Relaxed surfaces of ReSSe (P-1)

Miller indices refer to the conventional cell with roughly a = 6.5 Å, b = 6.6 Å, c = 6.6 Å, alpha = 88.6°, beta = 75.4°, gamma = 119.0°. A slab's termination, or an adsorbate's site, needn't be the most stable one. Unless it was free, the lattice is the bulk crystal's, which may come from another functional.

A (001) slab (8 Re, 8 S and 8 Se atoms), relaxed in r2SCAN+rVV10:
24
Lattice="6.4843 0 0 3.1793 5.8355 0 0 0 24.2454" pbc="T T F"
S 3.94 5.497 7.247
Se 5.582 2.534 7.538
S 7.285 5.232 7.451
Se 2.479 2.366 7.694
Re 5.419 4.78 8.929
Re 4.258 1.052 9.043
Re 7.085 1.2 9.003
Re 2.592 4.631 8.968
Se 7.199 3.465 10.279
Se 4.095 3.295 10.432
S 2.393 0.606 10.52
S 5.737 0.334 10.723
S 5.618 4.548 13.522
S 2.478 4.277 13.726
Se 7.26 1.587 13.813
Se 4.156 1.418 13.966
Re 4.27 3.683 15.242
Re 7.097 3.831 15.202
Re 5.936 0.103 15.316
Re 2.279 0.251 15.277
Se 2.392 2.516 16.552
Se 5.773 2.349 16.708
S 7.25 5.486 16.795
S 4.11 5.221 16.999
